Relaxed structures from a DFT study of these cases:
- an O vacancy with added 2 H near the interface of amorphous Al2O3 on amorphous InGaZnO4
- an O vacancy near the interface of amorphous Al2O3 on amorphous InGaZnO4

They can include metastable forms and reference structures, such as a clean host or a free molecule. Learned potentials proposed many of the starting structures, and made any amorphous part.

A periodic cell (Al52Ga20H2In20O157Zn20), relaxed in r2SCAN:
271
Lattice="11 0 0 0 11 0 0 0 25.6374" pbc="T T T"
O 7.533 9.488 0.196
O 0.3 9.905 0.206
Ga 8.296 3.742 0.298
In 2.51 3.887 0.458
Zn 7.005 0.29 0.733
Zn 3.566 0.539 0.722
O 5.699 7.154 0.69
Ga 5.754 5.265 1.025
In 9.386 9.106 0.99
O 5.843 3.23 1.132
O 8.923 5.328 1.115
In 3.556 7.5 1.077
O 1.377 7.702 1.143
In 10.927 6.138 1.219
O 3.852 5.289 1.365
O 9.045 2.644 1.603
Zn 10.946 2.887 1.615
O 3.333 9.792 1.607
O 0.396 0.966 1.705
O 3.081 2.213 1.682
Zn 1.438 9.619 1.845
O 0.922 4.433 2.172
O 8.727 10.674 2.345
O 5.829 0.391 2.377
O 9.518 7.617 2.511
Ga 5.765 2.226 2.606
O 6.256 5.409 2.914
Ga 10.315 0.301 3.019
Zn 8.432 5.853 2.97
O 4.118 7.551 3.104
Zn 4.239 4.84 3.27
Ga 2.77 2.058 3.478
Zn 8.852 2.877 3.512
O 0.336 9.738 3.492
In 4.193 9.809 3.524
O 0.794 6.685 3.678
O 7.087 2.271 3.906
O 4.522 2.87 3.885
Ga 0.854 4.822 4.048
Ga 10.568 8.037 3.987
In 7.279 10.885 4.025
O 9.682 4.557 4.072
O 2.905 0.385 4.171
In 5.954 7.173 4.206
O 6.023 9.233 4.245
Zn 2.596 7.125 4.262
O 10.036 1.426 4.448
O 1.514 2.986 4.429
O 2.916 5.226 4.578
O 7.901 6.63 4.923
H 6.334 4.571 4.99
Zn 1.551 10.25 5.026
O 2.862 8.835 5.098
O 8.649 9.953 5.332
Ga 5.636 2.392 5.452
O 6.351 0.748 5.784
Zn 0.099 2.755 5.787
O 10.514 8.08 5.806
O 6.438 4.163 5.87
In 8.744 4.83 5.962
O 0.645 4.889 6.027
O 5.011 6.841 6.074
In 9.66 0.428 6.355
In 2.677 4.079 6.357
O 4.073 2.374 6.543
In 8.485 8.127 6.473
O 9.343 2.884 6.728
O 0.759 10.767 6.724
Zn 0.245 6.585 6.839
In 3.815 8.307 6.907
Zn 2.698 0.941 7.111
O 1.404 2.532 7.268
O 4.075 10.402 7.299
Zn 5.523 5.53 7.366
O 9.255 6.24 7.45
O 1.704 7.715 7.629
In 6.305 10.837 7.626
O 6.997 8.822 7.768
Ga 0.784 9.342 7.934
O 8.429 0.464 8.047
O 3.961 4.533 7.985
H 7.377 4.308 8.179
O 6.061 1.9 8.536
In 8.093 2.569 8.501
Ga 4.383 2.744 8.515
O 10.112 9.073 8.698
In 0.326 3.12 8.985
O 4.213 8.315 9.027
O 3.31 1.218 9.111
Zn 8.368 5.485 9.08
O 6.031 6.062 9.2
Ga 3.858 10.224 9.211
O 1.956 9.794 9.37
O 10.915 1.179 9.643
O 9.456 3.823 9.619
Zn 2.276 7.612 9.589
In 6.335 8.175 9.661
O 5.665 10.432 9.787
In 9.345 10.882 9.921
Zn 1.635 0.543 10.147
O 1.846 3.943 10.05
Ga 10.013 7.896 10.191
Ga 4.775 5.289 10.347
O 8.331 7.068 10.262
O 4.63 3.423 10.35
O 0.537 6.927 10.41
Zn 6.09 1.302 10.503
O 8.054 1.501 10.528
O 3.283 6.42 10.749
Ga 2.999 2.991 11.225
O 9.795 9.38 11.341
In 1.327 5.36 11.627
O 2.218 1.417 11.728
In 9.198 2.799 11.705
O 3.406 9.367 11.835
O 5.929 8.521 11.948
O 5.519 5.953 11.988
Zn 7.604 6.283 12.014
Ga 4.27 7.538 11.967
O 10.976 3.708 12.142
O 5.234 1.256 12.219
O 8.174 4.515 12.394
Zn 5.028 10.357 12.368
O 2.937 4.241 12.544
O 10.164 1.127 12.816
Ga 0.992 1.292 13.086
Ga 9.836 8.938 13.127
O 8.333 7.75 13.242
Ga 2.312 9.117 13.327
Zn 4.421 4.947 13.444
O 0.588 8.254 13.438
O 3.314 7.335 13.501
Ga 5.957 2.048 13.679
O 0.662 5.574 13.683
O 7.815 2.185 13.778
Ga 6.721 8.458 13.765
Al 0.025 3.975 13.898
O 1.55 10.758 13.924
O 5.916 3.853 14.005
Al 7.791 4.061 14.057
O 6.274 10.212 14.053
O 1.038 2.613 14.342
O 9.524 9.925 14.62
Al 0.685 6.965 14.674
In 9.328 1.051 14.806
O 9.503 3.847 14.834
O 7.503 5.582 15.034
O 3.145 9.233 15.095
O 5.771 7.623 15.216
Al 3.695 7.515 15.324
O 5.342 1.46 15.366
O 4.176 5.704 15.357
O 10.244 7.225 15.633
Al 1.983 10.44 15.663
Al 6.205 10.938 15.662
Al 5.873 5.691 15.837
O 2.024 6.775 15.756
O 3.1 3.41 15.851
Al 1.425 2.535 16.107
Al 2.514 5.059 16.119
Al 8.674 6.485 16.06
Al 9.866 8.968 16.095
O 7.846 0.29 16.227
O 2.272 1.009 16.306
O 10.562 1.872 16.431
Al 4.623 2.759 16.417
O 0.726 4.268 16.371
O 8.219 8.239 16.369
O 0.508 9.662 16.381
Al 9.874 3.574 16.673
O 5.78 4.094 16.774
O 5.556 9.762 16.792
Al 6.541 8.229 16.93
O 8.102 2.781 17.217
O 8.94 5.126 17.197
O 4 7.682 17.294
O 6.671 6.401 17.364
Al 7.313 4.285 17.624
O 2.757 10.17 17.697
Al 7.927 1.135 17.778
O 4.324 1.925 17.929
O 2.621 5.226 17.885
Al 4.225 9.325 17.855
O 1.558 2.54 18.106
Al 1.013 9.582 18.093
Al 2.659 1.052 18.154
Al 2.777 6.895 18.339
O 10.306 3.481 18.524
Al 1.151 4.322 18.498
O 10.198 9.082 18.541
O 1.401 7.947 18.568
O 6.511 0.529 18.655
Al 10.912 1.786 18.705
O 6.769 8.507 18.715
O 9.349 0.797 18.761
O 0.117 5.748 18.838
O 0.885 0.187 18.862
Al 7.218 6.785 19.139
Al 9.475 5.034 19.209
O 7.475 4.724 19.328
O 8.953 6.824 19.336
Al 10.71 7.425 19.259
Al 5.138 1.506 19.474
O 4.577 9.347 19.641
Al 9.5 10.283 19.661
Al 6.406 9.968 19.797
O 3.364 0.881 19.894
O 3.478 6.765 19.958
O 1.854 4.264 20.299
O 5.965 6.388 20.343
O 0.448 1.891 20.496
O 5.997 2.795 20.457
O 8.014 10.169 20.525
Al 0.991 0.179 20.746
Al 4.863 7.763 20.749
Al 6.161 4.617 20.767
O 5.589 0.345 20.886
O 9.786 4.701 20.94
O 2.092 9.746 20.857
Al 2.948 5.466 21.019
O 0.126 7.458 20.988
Al 3.78 10.469 20.959
O 10.463 10.34 21.095
Al 1.315 3.027 21.447
O 6.22 8.767 21.476
O 4.379 4.573 21.614
Al 6.596 1.65 21.825
Al 0.076 5.771 21.806
Al 1.682 8.155 21.766
O 3.634 8.241 22.019
O 8.266 2.33 22.245
O 1.85 6.273 22.15
Al 7.603 9.612 22.15
O 7.197 4.852 22.281
Al 8.874 4.182 22.374
O 2.697 2.453 22.479
O 1.023 0.422 22.567
O 0.467 3.991 22.633
O 3.888 10.932 22.77
Al 4.14 3.379 22.904
Al 10.624 10.214 22.884
O 6.987 0.091 23.027
O 9.07 9.068 23.006
O 5.608 2.407 23.125
O 9.797 5.928 23.089
Al 2.492 0.86 23.314
O 0.773 8.816 23.273
O 5.027 6.41 23.634
Al 4.138 7.876 23.639
Al 6.593 5.754 23.683
Al 9.283 7.446 23.764
Al 5.355 10.799 23.774
Al 8.708 1.712 23.864
O 10.005 0.528 24.189
O 9.318 3.538 24.193
O 7.577 7.16 24.194
Al 0.092 3.969 24.317
O 5.332 9.092 24.273
O 4.046 3.479 24.678
O 2.821 7.99 24.774
O 2.182 0.572 24.985
Al 5.7 2.611 25.004
Al 1.036 8.356 25.011
O 6.717 4.609 25.067
O 5.197 0.801 25.244
O 7.503 1.954 25.165
O 0.975 5.176 25.225
O 10.262 7.646 25.233
Al 6.542 8.2 25.213
O 0.598 2.597 25.323
Al 0.461 0.745 25.481

A periodic cell (Al52Ga20H2In20O157Zn20, charge +2), relaxed in r2SCAN:
271
Lattice="11 0 0 0 11 0 0 0 25.6374" pbc="T T T"
O 7.499 9.5 0.195
O 0.266 9.882 0.183
Ga 8.287 3.715 0.293
In 2.494 3.885 0.47
Zn 7.02 0.323 0.742
Zn 3.533 0.597 0.714
O 5.652 7.193 0.675
In 9.36 9.055 0.926
Ga 5.73 5.293 0.976
O 5.838 3.256 1.149
O 8.923 5.287 1.114
In 3.529 7.481 1.077
O 1.365 7.701 1.142
In 10.918 6.112 1.194
O 3.833 5.296 1.374
O 9.036 2.603 1.615
Zn 10.952 2.85 1.597
O 0.381 0.923 1.673
O 2.99 2.203 1.722
O 3.298 9.915 1.716
Zn 1.41 9.626 1.8
O 0.893 4.417 2.167
O 8.721 10.566 2.329
O 6.033 0.555 2.485
O 9.533 7.573 2.467
Ga 5.882 2.381 2.71
O 6.253 5.503 2.828
Zn 8.37 5.845 2.921
Ga 10.293 0.243 2.953
O 4.063 7.599 3.11
Zn 4.272 4.8 3.262
Ga 2.787 2.118 3.531
Zn 8.963 2.879 3.515
O 0.328 9.698 3.481
In 4.077 9.801 3.623
O 0.816 6.638 3.7
O 4.517 2.902 3.892
Ga 10.568 7.974 3.947
O 7.111 2.87 4
In 7.293 10.727 3.99
O 9.733 4.606 4.098
Ga 0.811 4.776 4.059
In 5.905 7.155 4.169
Zn 2.594 7.084 4.286
O 5.907 9.242 4.34
O 9.973 1.358 4.352
O 1.431 2.971 4.43
O 2.902 0.485 4.455
O 2.962 5.199 4.595
O 7.855 6.681 4.857
O 2.771 8.845 5.121
Zn 1.401 10.219 5.067
O 8.652 9.873 5.304
Ga 6.024 2.649 5.555
O 6.723 0.907 5.737
In 8.585 4.81 5.845
O 10.47 7.951 5.76
Zn 0.182 2.861 6.025
O 4.939 6.844 6.021
O 0.747 4.846 6.122
In 9.533 0.502 6.225
In 2.789 4.11 6.389
Zn 3.153 0.979 6.465
O 4.383 2.52 6.515
O 6.725 4.13 6.5
In 8.495 8.084 6.455
O 9.329 2.797 6.596
O 0.495 10.691 6.674
Zn 0.232 6.533 6.835
In 3.804 8.325 6.88
O 1.722 2.307 7.102
O 4.26 10.463 7.119
Zn 5.532 5.5 7.237
O 9.119 6.147 7.414
O 1.667 7.714 7.571
In 6.473 10.893 7.55
O 7.067 8.858 7.741
Ga 0.744 9.379 7.946
O 8.593 0.446 8.073
O 4.004 4.556 8.078
O 6.261 1.909 8.512
In 8.314 2.575 8.496
Ga 4.564 2.737 8.494
O 10.113 8.942 8.701
O 4.289 8.391 8.921
Zn 8.01 5.707 8.966
Ga 3.926 10.376 9.004
O 3.439 1.28 9.089
O 6.047 6.137 9.067
In 1.256 2.157 9.157
O 2.128 9.683 9.191
H 10.393 4.022 9.333
O 10.258 3.067 9.385
H 7.879 4.154 9.396
Zn 2.283 7.57 9.49
In 6.309 8.276 9.631
O 5.735 10.48 9.679
O 0.339 0.483 9.868
In 9.444 10.802 9.938
O 2.078 3.768 10.082
Ga 4.788 5.269 10.191
Ga 10.037 7.801 10.204
O 4.846 3.407 10.332
O 0.534 6.771 10.338
O 8.273 7.149 10.263
Zn 6.223 1.305 10.479
O 8.201 1.451 10.523
O 3.32 6.418 10.639
Zn 1.842 10.686 10.85
Ga 3.277 2.878 11.299
O 9.854 9.295 11.342
In 1.341 5.159 11.561
O 2.257 1.394 11.693
O 3.176 9.544 11.802
In 9.24 2.669 11.863
O 5.553 5.941 11.881
Ga 4.293 7.421 11.916
O 5.774 8.596 11.89
Zn 7.623 6.253 12.002
O 5.214 1.302 12.143
O 0.005 3.607 12.234
O 8.24 4.496 12.35
Zn 4.893 10.406 12.37
O 3.041 4.201 12.531
O 10.202 1 12.839
Ga 1.023 1.302 13.062
Ga 9.812 8.933 13.143
O 8.254 7.796 13.176
Zn 4.492 4.93 13.436
O 3.352 7.413 13.444
O 0.565 8.251 13.431
Ga 2.282 9.089 13.389
Ga 5.987 2.029 13.642
O 0.686 5.577 13.581
O 7.852 2.141 13.693
Ga 6.657 8.498 13.724
O 5.977 3.834 13.947
O 1.561 10.761 13.933
Al 0.109 3.99 14.042
Al 7.821 4.067 14.022
O 6.196 10.251 14.004
O 1.089 2.556 14.334
Al 0.668 6.932 14.627
O 9.506 9.899 14.643
In 9.358 1.021 14.83
O 9.481 3.788 14.812
O 7.513 5.599 14.99
O 3.165 9.239 15.102
O 5.772 7.65 15.19
O 5.34 1.481 15.324
O 4.201 5.716 15.302
Al 3.717 7.523 15.315
O 10.239 7.202 15.602
Al 6.175 10.949 15.642
O 2.038 6.78 15.677
Al 2.005 10.45 15.677
O 3.119 3.429 15.832
Al 5.892 5.71 15.821
Al 1.461 2.54 16.087
O 0.695 4.285 16.076
Al 2.495 5.067 16.067
Al 8.661 6.49 16.058
Al 9.891 8.947 16.115
O 7.818 0.307 16.197
O 2.308 1.021 16.307
O 10.583 1.87 16.448
Al 4.632 2.771 16.402
O 8.237 8.243 16.376
O 0.526 9.659 16.369
Al 9.861 3.569 16.649
O 5.796 4.107 16.736
O 5.553 9.764 16.775
Al 6.563 8.251 16.924
O 8.11 2.775 17.213
O 8.938 5.12 17.173
O 6.684 6.42 17.334
O 3.991 7.667 17.281
Al 7.316 4.275 17.614
O 2.767 10.169 17.681
Al 7.914 1.128 17.765
O 2.549 5.229 17.838
Al 4.227 9.312 17.848
O 4.34 1.944 17.916
Al 2.671 1.068 18.144
O 1.569 2.59 18.057
Al 1.027 9.588 18.084
Al 2.768 6.885 18.335
O 10.339 3.504 18.482
O 10.201 9.088 18.511
O 6.504 0.527 18.648
Al 10.91 1.786 18.64
Al 1.18 4.316 18.62
O 1.401 7.95 18.56
O 9.349 0.792 18.731
O 6.764 8.513 18.708
O 0.902 0.209 18.825
O 0.131 5.747 18.859
Al 7.217 6.789 19.127
Al 9.475 5.041 19.192
O 7.472 4.733 19.311
O 8.956 6.828 19.303
Al 10.711 7.432 19.25
Al 5.141 1.517 19.467
O 4.571 9.348 19.634
Al 9.488 10.282 19.639
Al 6.4 9.972 19.794
O 3.368 0.899 19.879
O 3.475 6.743 19.948
O 1.887 4.252 20.333
O 5.963 6.394 20.332
O 0.457 1.911 20.448
O 5.988 2.808 20.458
O 8.01 10.175 20.518
Al 0.985 0.197 20.717
Al 4.857 7.768 20.74
Al 6.158 4.627 20.766
O 2.09 9.765 20.846
O 5.587 0.354 20.883
O 9.78 4.7 20.921
Al 3.779 10.486 20.946
O 0.114 7.471 20.981
Al 2.958 5.478 21.058
O 10.464 10.345 21.064
Al 1.305 3.008 21.464
O 6.21 8.777 21.471
O 4.386 4.584 21.65
Al 1.672 8.167 21.749
Al 6.586 1.664 21.821
Al 0.061 5.778 21.792
O 3.616 8.23 22.007
Al 7.593 9.624 22.144
O 8.255 2.343 22.238
O 1.827 6.279 22.154
O 7.192 4.86 22.276
Al 8.873 4.189 22.365
O 1.002 0.451 22.544
O 2.689 2.456 22.499
O 0.44 3.983 22.625
O 3.883 10.941 22.764
Al 4.134 3.375 22.922
Al 10.614 10.219 22.853
O 6.994 0.109 23.033
O 9.064 9.071 22.993
O 5.593 2.388 23.144
O 9.774 5.921 23.068
Al 2.477 0.85 23.303
O 0.771 8.832 23.258
Al 4.127 7.902 23.633
Al 6.583 5.765 23.671
O 5.022 6.439 23.654
Al 9.266 7.442 23.734
Al 8.684 1.702 23.847
Al 5.35 10.835 23.776
O 9.989 0.523 24.174
O 9.308 3.53 24.201
O 7.568 7.17 24.199
Al 0.082 3.95 24.311
O 5.316 9.123 24.254
O 4.035 3.472 24.703
O 2.818 8.025 24.788
O 2.163 0.539 24.973
Al 5.69 2.618 25.027
Al 1.024 8.353 24.987
O 6.702 4.617 25.057
O 7.496 1.963 25.171
O 0.971 5.161 25.216
O 10.26 7.615 25.204
Al 6.51 8.218 25.187
O 5.194 0.802 25.285
O 0.595 2.581 25.316
Al 0.437 0.727 25.446

A periodic cell (Al52Ga20H2In20O157Zn20, charge +2), relaxed in r2SCAN:
271
Lattice="11 0 0 0 11 0 0 0 25.6374" pbc="T T T"
O 7.526 9.489 0.235
Ga 8.3 3.72 0.296
O 0.277 9.905 0.251
In 2.532 3.894 0.468
Zn 6.945 0.279 0.718
Zn 3.548 0.541 0.711
O 5.688 7.181 0.691
Ga 5.767 5.295 1.004
In 9.377 9.099 1.017
O 8.937 5.302 1.11
In 3.559 7.503 1.084
O 5.873 3.233 1.165
In 10.914 6.136 1.179
O 1.377 7.697 1.158
O 3.872 5.29 1.398
O 9.064 2.619 1.606
Zn 10.965 2.887 1.626
O 3.329 9.819 1.65
O 0.41 0.968 1.738
O 3.103 2.213 1.697
Zn 1.44 9.616 1.856
O 0.903 4.457 2.189
O 5.854 0.391 2.424
O 8.748 10.632 2.432
O 9.537 7.579 2.528
Ga 5.809 2.228 2.64
O 6.312 5.471 2.873
Ga 10.332 0.303 3.047
Zn 8.414 5.817 2.955
O 4.154 7.591 3.108
Zn 4.364 4.806 3.283
Ga 2.838 2.046 3.492
Zn 8.861 2.882 3.488
O 0.344 9.728 3.511
In 4.215 9.827 3.549
O 0.863 6.707 3.739
O 4.575 2.877 3.922
O 7.121 2.278 3.952
Ga 1.055 4.855 4.02
Ga 10.593 8.016 3.986
O 9.53 4.564 4.143
In 7.289 10.879 4.072
O 2.932 0.395 4.241
In 5.961 7.175 4.22
Zn 2.673 7.14 4.278
O 6.022 9.243 4.32
O 1.575 2.988 4.415
O 10.073 1.439 4.478
O 2.992 5.219 4.556
O 7.86 6.721 4.999
Zn 1.544 10.25 5.026
O 2.866 8.85 5.123
O 8.646 10.009 5.437
Ga 5.773 2.489 5.511
Zn 0.042 2.88 5.717
O 6.381 0.776 5.816
O 10.499 8.068 5.804
In 8.48 4.808 5.933
O 0.717 4.855 5.972
O 4.943 6.837 6.054
O 6.528 4.052 6.247
In 2.692 3.984 6.301
In 9.639 0.53 6.398
In 8.51 8.149 6.52
O 4.122 2.355 6.556
O 0.683 10.73 6.693
O 9.333 2.825 6.776
Zn 0.225 6.523 6.75
In 3.788 8.286 6.928
Zn 2.756 0.906 7.053
O 1.399 2.436 7.162
Zn 5.38 5.356 7.157
O 4.083 10.37 7.29
O 9.289 6.143 7.394
O 1.661 7.686 7.588
In 6.327 10.837 7.622
O 7.002 8.807 7.796
Ga 0.717 9.309 7.88
O 3.844 4.498 8.006
O 8.428 0.47 8.097
In 8.08 2.599 8.546
Ga 4.371 2.702 8.513
O 6.069 1.899 8.578
O 10.048 9.034 8.65
H 7.452 4.421 8.769
In 0.447 2.933 8.945
O 4.223 8.291 9.037
O 3.295 1.149 9.094
O 5.775 6.05 9.121
Zn 8.894 5.416 9.159
H 6.574 5.485 9.236
Ga 3.862 10.194 9.197
O 1.933 9.691 9.317
O 0.004 0.993 9.516
O 9.648 3.686 9.626
Zn 2.135 7.59 9.554
In 6.31 8.214 9.685
O 5.691 10.42 9.747
In 9.341 10.913 9.959
O 1.837 3.874 10.068
Zn 1.674 0.387 10.2
O 8.25 7.019 10.185
Ga 9.925 7.904 10.164
O 4.574 3.387 10.332
O 0.361 6.802 10.302
Ga 4.5 5.239 10.362
Zn 6.1 1.282 10.518
O 8.066 1.519 10.546
O 3.12 6.455 10.737
Ga 2.977 2.923 11.263
O 9.713 9.365 11.307
In 1.207 5.282 11.609
O 2.192 1.353 11.722
In 9.196 2.781 11.795
O 3.376 9.396 11.797
O 5.425 5.96 11.876
Ga 4.217 7.559 11.919
O 5.901 8.519 11.902
Zn 7.535 6.285 12.002
O 5.194 1.264 12.197
O 10.978 3.638 12.262
O 8.158 4.541 12.353
Zn 4.969 10.369 12.42
O 2.946 4.266 12.482
O 10.125 1.021 12.76
Ga 0.94 1.243 13.066
Ga 9.806 8.956 13.119
O 8.293 7.77 13.183
Ga 2.296 9.118 13.322
O 0.556 8.264 13.373
Zn 4.391 4.966 13.451
O 3.309 7.364 13.474
O 0.613 5.602 13.619
Ga 5.937 2.066 13.653
O 7.801 2.185 13.697
Ga 6.697 8.466 13.761
O 5.909 3.874 13.949
O 1.536 10.734 13.921
Al 7.775 4.083 14.027
O 6.231 10.217 14.033
Al 0.086 3.988 14.072
O 1.042 2.519 14.322
Al 0.656 6.982 14.627
O 9.498 9.932 14.614
In 9.306 1.064 14.796
O 9.444 3.789 14.817
O 7.49 5.607 15.001
O 3.153 9.244 15.078
O 5.758 7.633 15.201
O 5.325 1.481 15.336
O 4.161 5.717 15.333
Al 3.678 7.525 15.316
O 10.22 7.24 15.593
O 2.001 6.789 15.702
Al 1.987 10.439 15.666
Al 6.171 10.951 15.653
O 3.091 3.425 15.824
Al 5.862 5.711 15.825
O 0.674 4.275 16.047
Al 1.432 2.528 16.077
Al 2.463 5.067 16.074
Al 8.655 6.5 16.05
Al 9.859 8.976 16.09
O 7.814 0.321 16.202
O 2.281 1.011 16.302
O 10.551 1.874 16.442
Al 4.609 2.775 16.405
O 8.209 8.257 16.358
O 0.502 9.662 16.368
Al 9.831 3.57 16.655
O 5.777 4.109 16.743
O 5.539 9.765 16.782
Al 6.538 8.245 16.931
O 8.093 2.794 17.226
O 8.934 5.137 17.174
O 6.67 6.413 17.348
O 3.973 7.672 17.284
Al 7.3 4.303 17.617
O 2.748 10.167 17.681
Al 7.906 1.143 17.771
O 2.523 5.226 17.843
O 4.319 1.947 17.919
Al 4.21 9.315 17.852
Al 2.653 1.065 18.142
O 1.55 2.59 18.052
Al 1.004 9.589 18.084
Al 2.75 6.885 18.337
O 10.328 3.513 18.488
O 10.193 9.097 18.534
O 6.495 0.534 18.649
Al 10.898 1.792 18.649
Al 1.169 4.312 18.644
O 1.387 7.954 18.569
O 9.337 0.806 18.744
O 6.753 8.514 18.712
O 0.89 0.211 18.832
O 0.127 5.749 18.89
Al 7.212 6.794 19.138
Al 9.467 5.048 19.208
O 7.472 4.741 19.32
O 8.95 6.835 19.316
Al 10.704 7.441 19.27
Al 5.13 1.523 19.468
O 4.561 9.352 19.639
Al 9.485 10.295 19.652
Al 6.391 9.977 19.796
O 3.354 0.901 19.881
O 3.47 6.742 19.947
O 1.893 4.244 20.345
O 5.961 6.397 20.346
O 0.455 1.919 20.453
O 5.99 2.81 20.46
O 8.001 10.177 20.52
Al 0.981 0.202 20.724
Al 4.85 7.77 20.744
Al 6.161 4.63 20.776
O 5.577 0.359 20.886
O 9.775 4.711 20.94
O 2.083 9.767 20.861
Al 3.771 10.491 20.948
O 0.107 7.485 21.003
Al 2.957 5.481 21.062
O 10.455 10.363 21.081
Al 1.308 3.005 21.479
O 6.202 8.782 21.477
O 4.388 4.589 21.652
Al 6.593 1.663 21.821
Al 0.056 5.788 21.809
Al 1.669 8.173 21.771
O 3.615 8.223 22.019
Al 7.596 9.619 22.145
O 1.825 6.28 22.159
O 8.264 2.338 22.251
O 7.198 4.857 22.29
Al 8.877 4.181 22.381
O 1.002 0.468 22.549
O 2.696 2.459 22.514
O 0.44 3.978 22.638
O 3.876 10.934 22.769
Al 4.145 3.379 22.923
Al 10.616 10.234 22.87
O 6.994 0.104 23.03
O 9.066 9.079 23.004
O 5.605 2.395 23.141
O 9.792 5.932 23.102
Al 2.476 0.852 23.316
O 0.772 8.85 23.287
Al 4.135 7.897 23.644
Al 6.592 5.765 23.685
O 5.029 6.433 23.669
Al 9.279 7.458 23.763
Al 5.352 10.823 23.76
Al 8.694 1.698 23.864
O 10.004 0.527 24.203
O 9.319 3.527 24.213
O 7.579 7.17 24.208
Al 0.094 3.95 24.326
O 5.334 9.118 24.272
O 4.061 3.484 24.702
O 2.822 8.021 24.793
O 2.161 0.542 24.987
Al 5.707 2.621 25.021
Al 1.034 8.379 25.019
O 6.714 4.611 25.073
O 7.5 1.951 25.18
O 0.99 5.158 25.232
O 10.259 7.655 25.242
Al 6.535 8.215 25.206
O 5.194 0.801 25.26
O 0.61 2.591 25.349
Al 0.446 0.741 25.497
